Relaxed structures from a DFT study of the asymmetric 105° grain boundary (3 -1 -4)/(-1 -5 4) in C54 TiSi2

They can include metastable forms and reference structures, such as a clean host or a free molecule. Learned potentials proposed many of the starting structures, and made any amorphous part.

A form of the boundary (204 Si and 102 Ti atoms), relaxed in r2SCAN:
306
Lattice="11.8712 0 -0.0119 -5.7542 11.2131 0.0103 -5.7317 -2.9771 32.5606" pbc="T T T"
Ti -2.106 7.003 0.006
Si 7.172 0.148 0.203
Si -0.107 8.566 0.244
Si 9.204 1.623 0.407
Si -1.134 4.432 0.406
Ti 0.856 6.015 0.641
Ti 2.383 8.775 0.643
Si -0.2 1.978 0.833
Si 4.37 10.351 0.808
Si 1.844 3.441 1.063
Si 3.341 6.212 1.052
Ti 5.329 7.789 1.25
Ti -4.994 10.605 1.25
Si 2.762 0.96 1.474
Si 4.321 3.74 1.512
Si 6.338 5.229 1.685
Si -4.024 8.023 1.685
Ti 5.254 1.154 1.895
Ti -2.029 9.585 1.914
Si 7.252 2.705 1.99
Si -3.078 5.579 2.083
Si -1.05 7.004 2.328
Si 0.473 9.819 2.302
Ti 8.219 0.168 2.515
Ti 9.778 2.976 2.49
Si -0.11 4.543 2.702
Si 1.442 7.32 2.772
Si 10.726 0.421 2.868
Si 3.441 8.827 2.987
Ti 0.885 1.992 3.162
Ti 2.403 4.718 3.185
Si 4.394 6.271 3.319
Si 5.897 9.16 3.275
Si 3.393 2.186 3.613
Si -3.901 10.609 3.576
Ti 6.865 6.588 3.778
Ti 5.372 3.804 3.92
Si 4.292 -0.287 3.986
Si 7.9 3.878 3.968
Si -3.054 8.12 4.055
Si 6.325 1.209 4.168
Ti -0.56 8.309 4.446
Si 8.853 1.594 4.541
Ti -2.069 5.552 4.456
Si 1.484 9.87 4.584
Si -0.959 3.01 4.818
Si 0.445 5.756 4.784
Si -0.148 0.592 5.06
Ti 2.388 7.436 5.197
Si 4.884 7.643 5.209
Ti 3.997 10.186 5.156
Si 1.554 3.265 5.327
Si 3.468 4.975 5.477
Ti -5.027 9.225 5.54
Ti 2.344 0.635 5.848
Si 7.258 5.123 5.826
Si 4.418 2.099 5.969
Si -2.518 9.366 6.127
Ti 6.966 2.598 6.196
Ti 5.254 -0.282 6.302
Si 7.715 0.228 6.336
Si -1.139 6.651 6.69
Si 0.286 8.562 6.733
Ti -2.012 1.642 6.885
Ti -0.376 4.227 6.928
Si 1.691 5.594 6.859
Si 5.061 4.144 6.965
Si 6.542 7.045 6.969
Si -2.816 4.197 7.098
Si -0.399 -0.394 7.218
Ti 4.465 8.386 7.55
Si -3.035 7.386 7.736
Ti 2.554 3.263 7.81
Si 0.429 1.864 7.873
Si 9.183 -0.582 7.955
Si 2.037 7.724 7.966
Ti -4.4 9.357 8.191
Si 6.607 -0.687 8.423
Si 2.712 0.71 8.453
Si 7.974 2.235 8.492
Ti 5.386 1.85 8.626
Ti 7.011 4.74 8.612
Si 0.775 5.768 9.034
Si -0.982 3.214 9.147
Si 4.546 4.458 9.228
Ti -1.802 5.644 9.256
Si 6.07 7.274 9.267
Ti -0.224 8.361 9.322
Si 3.718 6.984 9.702
Si -6.62 9.767 9.697
Si 4.576 -0.31 9.773
Ti -1.954 1.033 9.94
Si -2.748 8.095 9.953
Ti 2.653 9.446 10
Si 3.518 2.471 10.284
Si 2.023 -0.431 10.409
Si 7.403 0.757 10.359
Si -2.994 3.627 10.382
Ti 1.031 2.074 10.575
Ti 2.576 4.888 10.708
Si 6.451 3.354 10.788
Si -3.826 6.111 10.834
Si 1.617 7.371 11.018
Si 0.096 4.531 11.069
Ti 5.541 5.869 11.264
Ti -4.79 8.687 11.287
Si -0.829 7.144 11.501
Si 0.679 9.957 11.529
Si -0.06 0.024 11.61
Si 4.565 8.387 11.671
Ti 5.418 1.277 11.838
Ti -1.837 9.687 11.863
Si -2.506 -0.221 12.113
Si -0.973 2.541 12.125
Si 2.927 1.009 12.273
Si 4.468 3.803 12.283
Ti -3.481 2.294 12.491
Ti -1.932 5.076 12.512
Si 2.007 3.563 12.778
Si 3.549 6.38 12.791
Si -4.43 4.808 12.911
Si -2.89 7.599 12.908
Ti 1.045 6.086 13.135
Ti 2.56 8.906 13.152
Si 1.923 -1.017 13.398
Si -5.36 7.39 13.395
Si 7.342 0.215 13.525
Si 0.063 8.596 13.532
Ti 0.934 1.496 13.769
Ti -6.339 9.921 13.754
Si 4.887 -0.015 13.994
Si 6.408 2.78 13.993
Si -1.565 1.215 14.159
Si -0.034 4.008 14.153
Ti 3.914 2.503 14.391
Ti 5.442 5.314 14.405
Si -2.493 3.786 14.63
Si -0.961 6.583 14.636
Si 2.948 5.027 14.803
Si 4.475 7.845 14.797
Ti -3.46 6.307 15.019
Ti -1.939 9.12 15.019
Si -2.583 -0.805 15.262
Si 2.009 7.598 15.264
Si 2.848 0.43 15.411
Si -4.434 8.837 15.422
Ti 6.787 -1.091 15.64
Ti -3.565 1.713 15.642
Si 0.384 0.201 15.892
Si 1.91 3 15.881
Si 5.808 1.434 16.035
Si -4.53 4.233 16.034
Ti -0.586 2.726 16.278
Ti 0.938 5.524 16.278
Si 4.883 4.016 16.522
Si -5.455 6.815 16.521
Si -1.558 5.249 16.675
Si -0.032 8.049 16.664
Ti 3.918 6.536 16.914
Ti -6.434 9.341 16.916
Si 4.787 -0.588 17.134
Si -2.495 7.82 17.145
Si -1.656 0.651 17.292
Si 2.935 9.054 17.294
Ti 2.291 -0.871 17.537
Ti 3.813 1.942 17.537
Si -4.122 0.404 17.759
Si -2.596 3.222 17.753
Si 1.313 1.667 17.92
Si 2.846 4.464 17.926
Ti -5.09 2.935 18.151
Ti -3.561 5.746 18.165
Si 0.387 4.242 18.403
Si 1.918 7.034 18.397
Si -6.056 5.469 18.563
Si -4.534 8.264 18.562
Ti 6.691 -1.671 18.802
Ti -0.581 6.753 18.788
Si 0.29 -0.346 19.024
Si -6.989 8.035 19.031
Si 5.713 0.859 19.161
Si -1.57 9.267 19.158
Ti -2.208 -0.656 19.404
Ti -0.692 2.163 19.421
Si 3.243 0.65 19.648
Si 4.783 3.441 19.645
Si -3.196 1.87 19.765
Si -1.654 4.686 19.778
Ti 2.285 3.173 20.044
Ti 3.834 5.956 20.065
Si -4.116 4.446 20.273
Si -2.574 7.24 20.283
Si 1.326 5.709 20.431
Si 2.859 8.471 20.443
Ti 2.19 -1.437 20.693
Ti -5.065 6.972 20.718
Si -4.213 -0.138 20.885
Si 0.413 8.225 20.946
Si -0.326 -1.707 21.027
Si 1.182 1.106 21.055
Ti 5.143 -0.437 21.269
Ti -5.189 2.381 21.293
Si -1.265 0.879 21.538
Si 0.256 3.718 21.487
Si 4.179 2.138 21.722
Ti -2.223 3.362 21.848
Si -6.098 4.895 21.769
Ti -0.678 6.175 21.981
Si -1.671 8.68 22.147
Si 3.346 4.623 22.174
Si -7.05 7.493 22.197
Si -3.165 5.778 22.272
Ti -2.3 -1.196 22.557
Si 3.1 0.154 22.603
Ti 2.307 7.216 22.616
Si -4.223 8.559 22.783
Si 6.973 -1.518 22.86
Si -3.365 1.265 22.854
Ti 0.577 -0.112 23.234
Si 6.154 0.976 23.278
Ti 2.155 2.605 23.3
Si -4.193 3.792 23.328
Si 1.335 5.036 23.409
Si -0.423 2.481 23.522
Ti -6.658 3.51 23.944
Ti -5.033 6.399 23.93
Si -7.621 6.014 24.064
Si -2.359 7.539 24.103
Si -6.254 8.936 24.133
Ti 4.753 -1.107 24.365
Si -1.685 0.525 24.59
Si -8.83 8.832 24.601
Ti -2.201 4.986 24.746
Si -0.076 6.386 24.683
Si 3.387 0.864 24.82
Ti -4.113 -0.136 25.006
Si 0.752 8.643 25.338
Si 3.169 4.052 25.458
Si -6.19 1.204 25.587
Ti 0.729 4.023 25.628
Si -4.708 4.105 25.591
Si -1.338 2.656 25.697
Ti 2.365 6.607 25.671
Si 0.067 -0.313 25.824
Si 1.492 1.598 25.866
Si -7.362 8.021 26.22
Ti -4.901 8.531 26.254
Si 2.871 -1.117 26.429
Ti -6.613 5.651 26.36
Si -4.065 6.15 26.587
Si -6.905 3.126 26.73
Ti -1.991 7.614 26.708
Ti 5.38 -0.975 27.016
Si -3.115 3.275 27.079
Si -1.202 4.984 27.229
Si -4.531 0.607 27.347
Ti -3.644 -1.937 27.4
Ti -2.035 0.814 27.359
Si 0.501 7.658 27.497
Si 1.311 5.239 27.738
Si -0.092 2.493 27.772
Si -1.132 -1.621 27.972
Si -8.5 6.655 28.016
Ti 0.913 -0.06 28.11
Ti 2.422 2.697 28.1
Si -5.972 7.04 28.388
Si 3.406 0.129 28.501
Si -7.548 4.372 28.588
Ti -5.02 4.445 28.636
Si -3.939 8.536 28.57
Ti -6.513 1.662 28.778
Si -3.04 6.064 28.943
Si 4.254 -2.359 28.98
Si -4.041 1.979 29.237
Si -5.544 -0.91 29.281
Ti -2.05 3.531 29.371
Ti -0.533 6.257 29.394
Si -3.088 -0.577 29.569
Si -10.374 7.829 29.688
Si -1.089 0.93 29.784
Si 0.463 3.706 29.854
Ti -7.866 8.082 30.041
Ti 2.446 5.273 30.054
Si 1.403 1.246 30.228
Si -0.12 -1.57 30.254
Si 3.431 2.671 30.473
Ti 2.382 -1.336 30.642
Si -6.899 5.545 30.566
Ti -4.901 7.095 30.661
Si 4.376 0.226 30.871
Si -5.986 3.021 30.871
Si -3.968 4.51 31.044
Si -2.409 7.29 31.082
Ti 5.347 -2.355 31.306
Ti -4.976 0.461 31.307
Si -2.988 2.037 31.504
Si -1.491 4.808 31.494
Si -4.017 -2.102 31.748
Si 0.553 6.271 31.723
Ti -2.03 -0.526 31.913
Ti -0.503 2.235 31.915
Si -8.851 6.626 32.149
Si 1.487 3.818 32.15
Si 0.46 -0.317 32.312
Si -6.819 8.101 32.353
Ti 2.459 1.246 32.55

A form of the boundary (200 Si and 100 Ti atoms), relaxed in r2SCAN:
300
Lattice="11.8712 0 -0.0059 -5.7542 11.2131 0.0041 0.6881 -6.672 31.6765" pbc="T T T"
Ti 2.301 4.214 0.008
Si 1.231 0.164 0.207
Si 5.817 8.563 0.196
Si 3.264 1.628 0.446
Si 4.804 4.442 0.446
Ti 6.795 6.008 0.636
Ti -3.55 8.789 0.632
Si -1.558 10.366 0.84
Si 5.734 1.95 0.86
Si -2.589 6.228 1.035
Si 7.757 3.432 1.074
Ti -0.603 7.795 1.251
Ti 0.939 10.588 1.257
Si 8.683 0.946 1.445
Si -1.634 3.758 1.493
Si 1.889 8.032 1.619
Si 0.404 5.219 1.683
Ti -0.687 1.185 1.865
Ti 3.897 9.583 1.863
Si 1.32 2.767 2.086
Si 2.869 5.558 2.107
Si 4.914 6.995 2.296
Si 6.405 9.807 2.27
Ti 2.286 0.154 2.51
Ti 3.838 2.972 2.526
Si 5.824 4.553 2.747
Si 7.381 7.328 2.756
Si 4.786 0.371 2.97
Si -2.481 8.819 2.976
Ti 6.773 1.949 3.207
Ti 8.323 4.75 3.174
Si -1.556 6.305 3.276
Si -0.028 9.124 3.333
Si 9.27 2.207 3.546
Si 7.742 -0.606 3.574
Ti 0.946 6.553 3.784
Si 2.94 8.015 3.826
Si 10.241 -0.225 3.874
Ti -0.576 3.761 3.867
Si 0.415 1.169 4.124
Si 1.977 3.987 4.208
Ti 5.428 8.307 4.413
Si 2.864 1.566 4.534
Ti 3.916 5.613 4.483
Si -4.435 9.849 4.545
Si 4.885 2.993 4.858
Si 6.411 5.771 4.883
Ti -3.524 7.376 5.162
Ti -1.946 10.112 5.189
Si 5.767 0.502 5.301
Si 7.381 3.27 5.308
Si -0.947 7.437 5.333
Si -2.566 4.87 5.458
Ti 1.011 9.162 5.615
Si 3.498 9.426 5.599
Ti 8.268 0.659 5.76
Si 10.33 1.997 5.784
Si 0.374 5.273 5.92
Ti 11.179 -0.351 6.201
Ti 0.937 2.573 6.155
Si 2.142 6.87 6.23
Si 1.725 0.15 6.37
Si 2.876 4.217 6.738
Si 4.482 6.798 6.794
Si 6.34 8.445 6.777
Ti 3.795 1.581 6.892
Ti 5.417 4.34 6.92
Si -1.056 3.856 7.039
Si 7.555 5.706 7.185
Si -0.759 8.603 7.374
Si 6.264 2.048 7.494
Ti -1.805 6.212 7.608
Si -3.25 8.346 7.607
Si 8.381 -1.519 7.691
Ti 8.433 3.323 7.679
Si 3.378 -0.665 7.948
Ti 6.028 -0.381 7.869
Si 0.336 -0.712 8.394
Si 8.361 0.889 8.389
Si 1.779 2.196 8.432
Ti 0.84 4.708 8.487
Ti -0.887 1.816 8.572
Si 4.523 3.172 8.92
Si 6.02 6.094 8.926
Ti 4.96 8.467 9.045
Ti 3.549 5.682 9.067
Si 0.304 7.199 9.075
Si -1.596 4.287 9.279
Si 10.081 -0.295 9.675
Si -2.802 7.201 9.709
Si 2.577 8.125 9.702
Si 4.64 -1.326 9.842
Ti 3.588 1.037 9.892
Ti 2.042 -1.653 9.983
Si 9.014 2.488 10.218
Si 7.482 -0.394 10.261
Si 1.062 0.785 10.273
Ti 6.527 2.093 10.327
Si 2.589 3.634 10.285
Ti 8.049 4.97 10.43
Si 0.177 3.395 10.743
Si 5.565 4.605 10.836
Si 1.679 6.095 10.798
Si 6.978 7.466 10.83
Ti -0.873 5.965 11.05
Ti 0.673 8.721 11.203
Si 4.563 7.22 11.338
Si 0.009 -1.197 11.439
Si 5.478 0.136 11.601
Si -1.833 8.405 11.572
Ti 9.344 -1.491 11.736
Ti -0.978 1.338 11.721
Si 4.556 2.618 12.005
Si 2.992 -0.173 12.055
Si -1.915 3.878 12.133
Si 8.396 1.026 12.151
Ti 2.03 2.341 12.395
Ti 3.564 5.119 12.387
Si 7.482 3.652 12.583
Si -2.89 6.41 12.62
Si 1.049 4.844 12.824
Si 2.57 7.648 12.799
Ti 1.898 -2.268 13.016
Ti 6.482 6.15 12.971
Si 7.397 -0.968 13.296
Si 0.099 7.418 13.284
Si 11.26 -2.578 13.396
Si 0.936 0.264 13.399
Ti 4.896 -1.243 13.67
Ti 6.433 1.577 13.668
Si 10.35 0.036 13.865
Si 0.001 2.815 13.877
Si 3.933 1.284 14.049
Si 5.447 4.067 14.025
Ti -2.498 2.563 14.246
Ti -0.983 5.359 14.262
Si 2.99 3.844 14.523
Si 4.507 6.638 14.52
Si -3.481 5.078 14.649
Si -1.95 7.884 14.656
Ti 9.286 -2.034 14.902
Ti 2.009 6.36 14.911
Si 2.878 -0.747 15.131
Si -4.407 7.649 15.128
Si 6.796 -2.323 15.304
Si 8.329 0.491 15.301
Ti 0.38 -1.036 15.516
Ti 1.896 1.766 15.516
Si 5.863 0.263 15.779
Si 7.393 3.063 15.764
Si -0.604 1.481 15.914
Si 0.926 4.281 15.898
Ti 4.893 2.778 16.161
Ti 6.409 5.58 16.162
Si -1.54 4.054 16.377
Si -0.007 6.867 16.373
Si 11.196 -3.105 16.55
Si 3.912 5.292 16.546
Ti 4.781 -1.815 16.767
Ti -2.497 6.578 16.775
Si 8.739 -3.339 17.022
Si 10.27 -0.533 17.029
Si 2.282 -2.093 17.158
Si 3.799 0.7 17.154
Ti 7.772 -0.815 17.415
Ti 9.287 1.981 17.432
Si 2.856 3.26 17.629
Si 1.342 0.477 17.653
Si 6.788 1.729 17.801
Si -3.561 4.508 17.812
Ti 0.356 2.967 18.009
Ti 1.893 5.788 18.008
Si 5.853 4.28 18.278
Si -4.471 7.122 18.281
Si 6.69 -2.874 18.394
Si -0.607 5.513 18.382
Ti 0.307 -1.606 18.706
Ti 4.891 6.812 18.661
Si 4.219 -3.103 18.879
Si 5.741 -0.299 18.854
Si 9.68 -1.866 19.057
Si -0.692 0.892 19.095
Ti 3.225 -0.574 19.29
Ti 4.759 2.204 19.283
Si 8.705 0.667 19.545
Si -1.606 3.519 19.526
Si 3.797 4.717 19.622
Si 2.233 1.927 19.672
Ti -2.554 6.035 19.941
Ti 7.767 3.207 19.956
Si 8.623 -3.861 20.105
Si 1.311 4.408 20.077
Si 6.78 5.741 20.239
Si 2.226 -2.675 20.339
Ti 6.116 -4.176 20.475
Ti 7.663 -1.421 20.628
Si -0.189 -2.921 20.848
Si 1.224 -0.061 20.842
Si 5.111 -1.551 20.88
Si 6.612 1.149 20.934
Ti -1.26 -0.425 21.248
Si 4.2 0.911 21.393
Ti 0.263 2.452 21.35
Si 5.728 3.76 21.404
Si -0.693 4.939 21.416
Si -2.224 2.057 21.459
Ti 4.748 6.197 21.695
Ti 3.201 3.507 21.786
Si 2.149 5.871 21.835
Si 4.212 -3.58 21.976
Si 9.591 -2.656 21.968
Si -3.291 4.839 22.003
Si 8.386 0.258 22.398
Ti 1.829 -3.923 22.632
Si 6.486 -2.655 22.602
Ti 3.241 -1.138 22.611
Si 0.769 -1.549 22.752
Si 2.267 1.372 22.757
Ti 7.676 2.728 23.106
Ti 5.949 -0.164 23.191
Si 5.011 2.348 23.246
Si -1.571 3.656 23.289
Si 6.454 5.257 23.284
Si 3.412 5.209 23.729
Ti 0.761 4.925 23.808
Ti -1.643 1.222 23.999
Si -1.592 6.063 23.987
Si 10.039 -3.802 24.071
Ti 8.594 -1.667 24.069
Si 0.525 2.497 24.184
Si 7.549 -4.058 24.303
Si -0.766 -1.162 24.493
Si 7.845 0.688 24.639
Ti 1.373 0.204 24.757
Ti 2.994 2.963 24.786
Si 0.45 -3.901 24.901
Si 2.308 -2.253 24.884
Si 3.913 0.328 24.94
Si 5.064 4.395 25.307
Si 4.647 -2.326 25.448
Ti 5.852 1.972 25.522
Ti -4.39 4.896 25.477
Si 6.416 -0.729 25.757
Si -3.541 2.547 25.894
Ti -1.479 3.885 25.918
Si 3.291 -4.881 26.078
Ti 5.779 -4.617 26.062
Si 9.356 -0.325 26.219
Si 7.736 -2.893 26.345
Si -0.592 1.275 26.37
Si 1.023 4.042 26.377
Ti 8.735 -5.568 26.489
Ti 10.314 -2.831 26.515
Si 0.378 -1.226 26.795
Si 1.904 1.552 26.819
Si 11.224 -5.305 27.133
Si 3.925 2.978 27.144
Ti 2.873 -1.068 27.195
Ti 1.361 -3.763 27.264
Si 4.812 0.558 27.469
Si 6.375 3.375 27.553
Ti 7.365 0.784 27.81
Si -3.451 4.77 27.803
Si 3.85 -3.47 27.852
Ti 5.844 -2.008 27.893
Si -2.48 2.338 28.131
Si -0.952 5.151 28.103
Si 6.817 -4.58 28.345
Si 8.345 -1.761 28.402
Ti -1.534 -0.206 28.503
Ti 0.016 2.596 28.471
Si 9.27 -4.274 28.702
Si 2.004 4.174 28.707
Si -0.592 -2.784 28.922
Si 0.966 -0.009 28.931
Ti 2.951 1.573 29.151
Ti 4.503 4.39 29.168
Si 0.385 -5.262 29.407
Si 1.875 -2.451 29.381
Si 3.92 -1.014 29.571
Si 5.469 1.778 29.592
Ti 2.892 -5.039 29.815
Ti 7.476 3.36 29.812
Si 6.385 -0.674 29.995
Si 4.9 -3.488 30.059
Si 8.423 0.787 30.185
Si -1.893 3.598 30.233
Ti 5.85 -6.044 30.421
Ti 7.392 -3.251 30.426
Si 9.379 -1.684 30.643
Si -0.968 1.113 30.604
Si 8.348 -5.822 30.837
Si 1.055 2.594 30.818
Ti 10.339 -4.245 31.045
Ti -0.006 -1.463 31.042
Si 1.985 0.102 31.232
Si 3.526 2.917 31.232
Si 0.972 -4.018 31.481
Si 5.558 4.38 31.47
Ti 4.488 0.331 31.669

A form of the boundary (204 Si and 102 Ti atoms), relaxed in r2SCAN:
306
Lattice="11.8712 0 -0.0063 -5.7542 11.2131 -0.001 -5.7493 -3.0727 32.6101" pbc="T T T"
Ti 8.228 4.209 -0.008
Ti -2.111 7.004 0.001
Si 7.176 0.149 0.208
Si -0.119 8.568 0.221
Si 9.2 1.629 0.424
Si -1.131 4.432 0.429
Ti 0.856 6.017 0.647
Ti 2.37 8.779 0.631
Si -0.197 1.975 0.838
Si 4.364 10.355 0.812
Si 3.336 6.227 1.036
Si 1.844 3.43 1.074
Ti 5.332 7.787 1.237
Ti -4.996 10.597 1.25
Si 2.765 0.955 1.475
Si 4.317 3.747 1.508
Si 6.34 5.222 1.665
Si -4.028 8.023 1.66
Ti 5.263 1.166 1.892
Ti -2.03 9.582 1.907
Si 7.255 2.737 2.043
Si -3.072 5.567 2.09
Si -1.045 7.005 2.322
Si 0.467 9.82 2.293
Ti 8.215 0.173 2.529
Ti 9.771 2.98 2.515
Si -0.116 4.557 2.731
Si 1.431 7.323 2.777
Si 10.73 0.402 2.888
Si 3.432 8.816 2.955
Ti 0.889 1.98 3.151
Ti 2.399 4.739 3.182
Si 4.389 6.276 3.275
Si 5.867 9.138 3.295
Si 3.406 2.196 3.602
Si -3.922 10.558 3.582
Ti 6.851 6.562 3.724
Ti 5.372 3.822 3.918
Si 4.286 -0.262 3.982
Si -3.04 8.059 3.982
Si 7.886 3.924 4.084
Si 6.329 1.216 4.184
Ti -2.053 5.551 4.463
Ti -0.581 8.322 4.454
Si 8.851 1.595 4.572
Si 1.463 9.878 4.579
Si -0.966 3.011 4.83
Si 0.428 5.789 4.857
Si -0.098 0.544 5.087
Ti 3.964 10.159 5.07
Ti 2.374 7.437 5.205
Si 4.912 7.536 5.222
Si 1.571 3.353 5.26
Si 3.519 5.064 5.46
Ti -4.959 8.997 5.553
Ti 2.377 0.719 5.707
Si 4.455 2.123 6.01
Si 7.18 5.335 5.958
Si -2.534 9.456 5.983
Ti 6.988 2.594 6.232
Ti 5.255 -0.274 6.336
Si 7.727 0.197 6.377
Si -1.421 6.657 6.788
Si 0.159 8.502 6.774
Ti -1.963 1.517 6.926
Ti -0.405 4.285 6.923
Si 1.737 5.559 6.903
Si -2.83 4.078 7.031
Si 5.095 4.19 6.971
Si -6.279 10.441 7.02
Si 0.535 1.94 7.094
Si -3.69 6.947 7.642
Ti 4.446 8.235 7.575
Ti 2.608 3.205 7.814
Si 9.187 -0.668 8.017
Si 1.994 7.726 7.987
Si 3.138 0.602 8.155
Ti -4.426 9.38 8.233
Si 6.639 -0.763 8.428
Si 8.017 2.178 8.529
Ti 7.053 4.684 8.649
Ti 5.472 1.821 8.654
Si 0.144 0.476 8.925
Si -0.883 3.042 9.05
Si 0.724 5.748 9.034
Ti -1.857 5.579 9.225
Si -5.668 7.196 9.194
Si 4.577 4.391 9.254
Ti -0.249 8.324 9.337
Si 3.742 6.929 9.728
Si -6.669 9.659 9.736
Si 4.629 -0.372 9.791
Si -2.784 8.043 9.81
Ti 2.646 9.373 10.032
Ti -2.018 0.99 10.066
Si 3.5 2.368 10.248
Si 2.053 -0.411 10.308
Si 7.374 0.686 10.385
Si -2.919 3.562 10.398
Ti 1.019 2.039 10.697
Ti 2.572 4.827 10.709
Si 6.5 3.297 10.825
Si -3.802 6.087 10.857
Si 1.609 7.291 11.019
Si 0.08 4.47 11.057
Ti 5.564 5.819 11.267
Ti -4.778 8.657 11.299
Si -0.855 7.088 11.491
Si 0.674 9.89 11.571
Si -0.028 -0.041 11.733
Si 4.582 8.297 11.72
Ti 5.407 1.219 11.857
Ti -1.848 9.625 11.869
Si -2.488 -0.315 12.171
Si -0.988 2.495 12.171
Si 2.921 0.937 12.289
Si 4.469 3.739 12.277
Ti -3.483 2.228 12.511
Ti -1.93 5.026 12.53
Si 2.012 3.514 12.799
Si 3.548 6.298 12.801
Si -4.429 4.755 12.921
Si -2.897 7.544 12.922
Ti 1.038 6.025 13.146
Ti 2.557 8.832 13.177
Si 1.923 -1.08 13.418
Si -5.354 7.333 13.41
Si 7.341 0.146 13.552
Si 0.055 8.527 13.551
Ti 0.94 1.438 13.798
Ti -6.338 9.844 13.818
Si 4.887 -0.08 14.015
Si 6.41 2.727 14.014
Si -1.56 1.156 14.199
Si -0.031 3.961 14.183
Ti 3.917 2.449 14.411
Ti 5.443 5.248 14.421
Si -2.496 3.728 14.65
Si -0.964 6.522 14.656
Si 2.949 4.966 14.831
Si 4.471 7.771 14.822
Ti -3.462 6.249 15.041
Ti -1.938 9.057 15.042
Si -2.592 -0.869 15.29
Si 2.003 7.532 15.286
Si 2.852 0.371 15.435
Si -4.434 8.772 15.447
Ti 6.781 -1.152 15.665
Ti -3.566 1.656 15.667
Si 0.389 0.145 15.922
Si 1.913 2.939 15.908
Si 5.806 1.377 16.059
Si -4.534 4.174 16.06
Ti -0.588 2.667 16.299
Ti 0.956 5.474 16.304
Si 4.902 3.967 16.542
Si -5.439 6.764 16.544
Si -1.545 5.201 16.695
Si -0.022 7.996 16.681
Ti 3.933 6.484 16.936
Ti -6.413 9.292 16.938
Si 4.801 -0.632 17.156
Si -2.484 7.77 17.168
Si -1.635 0.608 17.317
Si 2.96 9.01 17.313
Ti 2.305 -0.916 17.561
Ti 3.83 1.891 17.562
Si -4.103 0.37 17.781
Si -2.582 3.174 17.771
Si 1.332 1.619 17.947
Si 2.864 4.412 17.953
Ti -5.076 2.892 18.182
Ti -3.549 5.691 18.192
Si 0.398 4.179 18.42
Si 1.928 6.984 18.404
Si -6.043 5.413 18.589
Si -4.519 8.22 18.588
Ti 6.706 -1.704 18.785
Ti -0.572 6.702 18.805
Si 0.313 -0.387 19.051
Si -6.973 7.994 19.051
Si 5.722 0.808 19.193
Si -1.555 9.221 19.185
Ti -2.189 -0.692 19.425
Ti -0.67 2.115 19.457
Si 3.264 0.596 19.681
Si 4.797 3.385 19.682
Si -3.181 1.842 19.801
Si -1.644 4.626 19.804
Ti 2.298 3.114 20.072
Ti 3.851 5.913 20.092
Si -4.102 4.402 20.326
Si -2.554 7.203 20.314
Si 1.356 5.646 20.432
Si 2.856 8.456 20.432
Ti 2.216 -1.484 20.734
Ti -5.039 6.921 20.746
Si -4.215 -0.157 20.883
Si 0.396 8.182 20.87
Si -0.307 -1.749 21.031
Si 1.223 1.052 21.112
Ti 5.146 -0.517 21.304
Ti -5.197 2.322 21.336
Si 0.287 3.67 21.546
Si -1.241 0.85 21.584
Si 4.169 2.054 21.746
Si -6.132 4.844 21.777
Ti -2.204 3.313 21.894
Ti -0.652 6.101 21.906
Si 3.287 4.578 22.204
Si -7.006 7.455 22.218
Si -1.685 8.551 22.295
Si -3.132 5.773 22.355
Ti 2.386 7.151 22.537
Ti -2.278 -1.233 22.571
Si 3.152 0.097 22.793
Si -4.261 8.512 22.812
Si 7.036 -1.519 22.866
Si -3.374 1.211 22.875
Ti 0.617 -0.183 23.266
Si -4.209 3.75 23.348
Si 6.036 0.945 23.409
Ti 2.225 2.562 23.378
Si -0.356 2.392 23.569
Si 1.25 5.098 23.553
Si 0.224 7.664 23.678
Ti -5.104 6.319 23.949
Ti -6.686 3.456 23.954
Si -7.65 5.962 24.073
Si -6.272 8.904 24.175
Ti 4.793 -1.24 24.369
Si -2.771 7.539 24.448
Si -1.626 0.415 24.616
Si -8.82 8.809 24.586
Ti -2.24 4.935 24.789
Ti -4.079 -0.094 25.027
Si 4.057 1.193 24.961
Si -0.167 6.2 25.508
Si 6.647 -2.301 25.583
Si -4.728 3.951 25.632
Si 3.198 4.062 25.571
Si -1.369 2.581 25.699
Ti 0.772 3.856 25.679
Ti 2.33 6.623 25.677
Si 0.209 -0.361 25.829
Si 1.789 1.484 25.814
Si -7.359 7.943 26.226
Ti -4.887 8.414 26.267
Ti -6.62 5.546 26.371
Si 2.902 -1.316 26.62
Si -6.812 2.806 26.645
Si -4.087 6.017 26.593
Ti -2.009 7.421 26.896
Ti 5.327 -0.857 27.049
Si -3.151 3.077 27.143
Si -1.204 4.787 27.343
Si -4.544 0.605 27.381
Ti -2.007 0.703 27.398
Ti -3.596 -2.018 27.533
Si 0.466 7.596 27.516
Si -0.06 2.351 27.746
Si 1.334 5.13 27.773
Si -1.095 -1.738 28.024
Si -8.483 6.546 28.031
Ti 0.949 -0.182 28.148
Ti 2.421 2.59 28.14
Si -5.961 6.925 28.419
Si -7.518 4.217 28.519
Si 3.407 0.081 28.621
Si -3.919 8.402 28.621
Ti -5.004 4.318 28.685
Ti -6.483 1.578 28.878
Si 4.29 -2.418 29.021
Si -3.038 5.944 29
Si -5.499 -0.998 29.308
Si -4.021 1.865 29.328
Ti -2.031 3.401 29.421
Ti -0.522 6.161 29.452
Si -3.064 -0.675 29.648
Si -10.362 7.738 29.714
Si -1.063 0.817 29.826
Si 0.483 3.583 29.872
Ti -9.403 5.161 30.088
Ti -7.847 7.968 30.073
Si -0.1 -1.68 30.31
Si 1.413 1.135 30.28
Si 3.44 2.573 30.513
Si -6.888 5.403 30.56
Ti 2.398 -1.442 30.695
Ti -4.895 6.974 30.711
Si 4.396 0.117 30.943
Si -5.972 2.919 30.937
Si -3.949 4.394 31.095
Si -2.397 7.186 31.128
Ti 5.364 -2.457 31.353
Ti -4.964 0.354 31.366
Si -1.476 4.71 31.529
Si -2.968 1.914 31.567
Si -3.997 -2.215 31.791
Si 0.565 6.165 31.765
Ti -2.002 -0.638 31.971
Ti -0.489 2.124 31.956
Si 1.499 3.708 32.174
Si -8.833 6.511 32.179
Si 0.486 -0.428 32.382
Si -6.808 7.991 32.395
